Relaxed point defects in K24Mo11O45 (Pm)

Each is one defect in a periodic cell, named by the atoms that it adds and removes. Nearby atoms may have rearranged, and its site needn't be the most stable one. Unless it was free, the lattice is the bulk crystal's, which may come from another functional.

One interstitial O atom (K24Mo11O46), relaxed in r2SCAN with the lattice free:
81
Lattice="-3.2215 0.0364 6.8031 9.0628 0.1343 6.769 9.2086 18.292 6.9377" pbc="T T T"
O 1.813 0.876 2.279
O 3.01 6.101 2.73
O 3.087 3.207 4.634
K 2.831 0.161 4.708
K 5.837 9.176 5.134
K 5.793 2.946 5.261
K 3.765 6.09 5.353
Mo 1.528 3.278 5.47
O 8.03 1.552 6.32
O 7.645 4.748 6.312
O 7.577 13.676 6.337
O 1.268 1.787 6.39
O 7.813 7.635 6.371
O 7.779 10.793 6.406
K -0.873 0.267 6.634
O 1.541 4.655 6.566
O 4.61 10.565 7.331
O 4.489 1.647 7.413
O 4.645 4.52 7.5
O 4.692 7.686 7.456
K 2.358 0.139 8.375
Mo 10.679 6.194 8.41
Mo 4.546 9.165 8.41
Mo 10.657 12.373 8.423
Mo 4.52 3.057 8.48
K 8.637 9.187 8.499
K 2.478 6.142 8.55
K 6.6 6.058 8.577
K 6.44 12.096 8.615
K 8.37 14.995 8.576
K 8.935 2.717 8.687
K 0.306 2.927 8.839
O -0.06 0.255 9.013
O 9.173 6.444 9.3
O 3.007 9.175 9.283
O 9.101 12.272 9.264
O 3.036 3.125 9.443
O 5.977 2.899 9.49
O 5.938 9.295 9.508
O 12.013 12.404 9.554
O 9.22 3.664 11.139
O 3.115 6.368 11.11
O 9.316 9.321 11.101
O 3.143 12.095 11.086
O 9.203 15.022 11.095
O 6.058 6.137 11.19
O 12.265 9.364 11.159
O 6.071 12.349 11.263
O 12.081 15.51 11.39
K 8.769 6.359 11.914
K 8.764 12.258 11.928
K 6.599 3.477 11.993
K 6.605 15.145 12.03
K 14.804 15.627 12.044
Mo 4.555 6.244 12.133
K 6.677 9.28 12.108
Mo 10.775 9.326 12.115
K 12.804 12.364 12.123
Mo 4.541 12.249 12.159
Mo 10.537 15.291 12.234
O 10.749 7.879 13.127
O 10.692 10.756 13.149
O 10.198 16.718 13.228
O 10.62 13.868 13.268
O 16.937 16.976 13.447
O 7.629 7.589 14.086
O 7.612 11 14.171
O 13.494 16.759 14.201
O 7.435 4.68 14.344
O 7.465 13.923 14.29
O 13.592 13.878 14.311
K 9.443 9.247 15.337
K 11.444 12.287 15.302
Mo 13.458 15.356 15.269
K 9.316 15.619 15.609
K 15.439 18.269 15.569
O 11.955 15.36 16.208
O 14.895 15.483 16.308
O 12.656 18.401 17.959
O 15.532 18.129 18.326
Mo 13.972 18.37 19.131
